Relaxed surfaces of TeSe2Be3 (Cmc21)

Miller indices refer to the conventional cell with roughly a = 11.2 Å, b = 6.5 Å, c = 6.2 Å. A slab's termination, or an adsorbate's site, needn't be the most stable one. Unless it was free, the lattice is the bulk crystal's, which may come from another functional.

A (110) slab (12 Be, 8 Se and 4 Te atoms), relaxed in r2SCAN+rVV10:
24
Lattice="6.1816 0 0 0 6.4864 0 0 0 23.6242" pbc="T T F"
Te 5.382 4.412 6.942
Se 2.286 2.111 7.083
Be 0.228 2.395 7.591
Be 3.168 3.988 7.639
Be 3.095 1.057 8.85
Se 5.367 1.07 8.965
Be 0.001 5.448 9.01
Se 2.285 5.44 9.028
Be 6.034 2.243 10.765
Se 5.373 4.382 10.844
Te 2.27 2.184 10.856
Be 3.11 4.468 10.903
Be 0.019 5.288 12.721
Te 5.361 1.085 12.768
Se 2.282 5.373 12.78
Be 2.943 1.026 12.859
Be 3.091 4.307 14.614
Se 5.376 4.316 14.596
Se 2.276 2.199 14.659
Be 0.004 2.212 14.774
Be 3.319 0.874 16.033
Be 0.077 5.767 15.985
Se 5.377 1.158 16.541
Te 2.291 5.343 16.682

A (100) slab (12 Be, 8 Se and 4 Te atoms), relaxed in r2SCAN+rVV10 with the first 8 atoms held:
24
Lattice="6.1816 0 0 0 6.4778 0 0 0 23.5925" pbc="T T F"
Be 2.983 2.018 10.843
Te 5.395 2.129 10.843
Te 2.304 4.349 10.843
Be 6.073 4.46 10.843
Se 2.315 1.058 12.75
Se 5.406 5.42 12.75
Be 0.056 1.02 12.829
Be 3.147 5.458 12.829
Se 5.392 2.176 7.06
Se 2.301 4.302 7.06
Be 3.327 2.497 7.61
Be 0.237 3.981 7.61
Be 0.032 1.063 8.796
Be 3.123 5.414 8.796
Se 2.311 1.04 8.902
Se 5.402 5.438 8.902
Be 3.12 2.185 14.552
Se 5.401 2.175 14.55
Be 0.029 4.292 14.552
Se 2.31 4.302 14.55
Be 0.119 0.864 16.026
Be 3.21 5.614 16.026
Te 2.342 1.231 16.66
Te 5.433 5.247 16.66

A (010) slab (24 Be, 16 Se and 8 Te atoms), relaxed in r2SCAN+rVV10:
48
Lattice="6.1816 0 0 0 11.2397 0 0 0 25.1751" pbc="T T F"
Te 5.443 0 6.984
Se 5.418 3.729 7.095
Se 5.418 7.511 7.095
Be 3.262 0 7.748
Be 3.409 3.628 7.654
Be 3.409 7.612 7.654
Be 5.967 5.62 8.103
Be 6.122 1.971 8.237
Te 2.24 5.62 8.178
Be 6.122 9.269 8.237
Se 2.281 1.879 8.274
Se 2.281 9.36 8.274
Se 5.377 1.899 10.387
Be 3.125 1.973 10.397
Be 3.125 9.266 10.397
Se 5.377 9.341 10.387
Te 5.363 5.62 10.476
Be 2.952 5.62 10.569
Be 6.03 0 11.348
Te 2.263 0 11.495
Se 2.276 3.707 11.52
Se 2.276 7.533 11.52
Be 0.01 3.625 11.563
Be 0.01 7.614 11.563
Be 3.1 3.625 13.613
Be 3.1 7.614 13.613
Te 5.354 0 13.68
Se 5.367 3.707 13.655
Se 5.367 7.533 13.655
Be 2.94 0 13.827
Be 6.043 5.62 14.606
Te 2.272 5.62 14.699
Se 2.286 1.899 14.788
Be 0.034 1.973 14.778
Be 0.034 9.266 14.778
Se 2.286 9.341 14.788
Se 5.372 1.879 16.901
Be 3.031 1.971 16.938
Be 3.031 9.269 16.938
Se 5.372 9.36 16.901
Te 5.331 5.62 16.997
Be 2.876 5.62 17.072
Be 0.171 0 17.427
Be 0.318 3.628 17.521
Be 0.318 7.612 17.521
Se 2.328 3.729 18.08
Se 2.328 7.511 18.08
Te 2.352 0 18.191

A (310) slab (24 Be, 16 Se and 8 Te atoms), relaxed in r2SCAN+rVV10:
48
Lattice="6.1816 0 0 0 11.2248 0 0 0 25.2119" pbc="T T F"
Te 2.364 9.385 6.947
Se 2.332 5.555 7.105
Se 2.314 1.889 7.165
Be 0.181 9.498 7.632
Be 0.322 5.474 7.663
Be 0.3 1.889 7.781
Be 3.033 3.736 8.135
Se 5.366 3.716 8.226
Be 2.882 7.376 8.243
Te 5.34 7.454 8.246
Be 3.029 0.103 8.253
Se 5.37 0.076 8.288
Be 6.049 3.854 10.407
Se 2.28 7.491 10.444
Be 0.035 11.135 10.406
Se 2.286 11.191 10.402
Te 2.279 3.771 10.459
Be 0.027 7.492 10.572
Be 3.101 9.353 11.364
Se 5.367 5.653 11.537
Se 5.366 9.365 11.468
Be 2.939 1.745 11.6
Te 5.356 1.849 11.568
Be 3.1 5.74 11.585
Be 0.01 5.504 13.626
Te 2.265 9.395 13.644
Be 6.029 9.5 13.612
Se 2.275 1.879 13.744
Se 2.276 5.592 13.675
Be 0.01 1.892 13.848
Be 3.118 3.753 14.64
Be 3.125 0.11 14.806
Se 5.376 0.053 14.81
Se 5.371 3.754 14.768
Be 2.958 7.39 14.805
Te 5.37 7.474 14.753
Se 2.279 11.168 16.924
Te 2.249 3.79 16.966
Be 5.972 3.868 16.969
Se 2.276 7.529 16.986
Be 6.119 11.141 16.959
Be 6.123 7.509 17.077
Be 3.391 9.355 17.431
Be 3.413 5.771 17.549
Be 3.272 1.746 17.58
Se 5.405 9.355 18.047
Se 5.423 5.69 18.107
Te 5.455 1.86 18.265
